Relaxed surfaces of Mo2BC (Cmcm)

Miller indices refer to the conventional cell with roughly a = 3.1 Å, b = 17.5 Å, c = 3.1 Å. A slab's termination, or an adsorbate's site, needn't be the most stable one. Unless it was free, the lattice is the bulk crystal's, which may come from another functional.

A (010) slab (2 B, 2 C and 4 Mo atoms), relaxed in r2SCAN:
8
Lattice="3.065 0 0 0 3.0982 0 0 0 21.2445" pbc="T T F"
C 0.766 0 7.258
Mo 2.299 1.549 7.486
Mo 0.766 0 9.384
B 2.299 1.549 10.114
B 0.766 1.549 11.131
Mo 2.299 0 11.86
Mo 0.766 1.549 13.759
C 2.299 0 13.987

A (010) slab with CO added as an adsorbate (8 B, 9 C, 16 Mo and 1 O atoms), relaxed in r2SCAN with the first 16 atoms held:
34
Lattice="0 6.1964 0 -6.1299 -3.0982 0 0 0 21.2445" pbc="T T F"
C -5.364 0 6.008
C -2.299 0 6.008
C -5.364 3.098 6.008
C -2.299 3.098 6.008
Mo -3.831 -1.549 6.236
Mo -3.831 1.549 6.236
Mo -0.766 1.549 6.236
Mo -0.766 4.647 6.236
Mo -5.364 0 8.134
Mo -2.299 0 8.134
Mo -5.364 3.098 8.134
Mo -2.299 3.098 8.134
B -3.831 -1.549 8.864
B -3.831 1.549 8.864
B -0.766 1.549 8.864
B -0.766 4.647 8.864
B -5.364 -1.549 9.89
B -5.364 1.549 9.863
B -2.29 1.549 9.887
B -2.308 4.647 9.887
Mo -3.837 0.005 10.613
Mo -0.761 -0.005 10.613
Mo -3.837 3.094 10.613
Mo -0.761 3.103 10.613
Mo -5.364 -1.551 12.478
Mo -2.239 1.551 12.51
Mo -2.361 4.649 12.51
Mo -5.364 1.548 12.616
C -3.813 -0.021 12.734
C -0.787 0.021 12.734
C -3.812 3.119 12.735
C -0.786 3.076 12.732
C -5.37 1.547 14.63
O -5.376 1.547 15.771
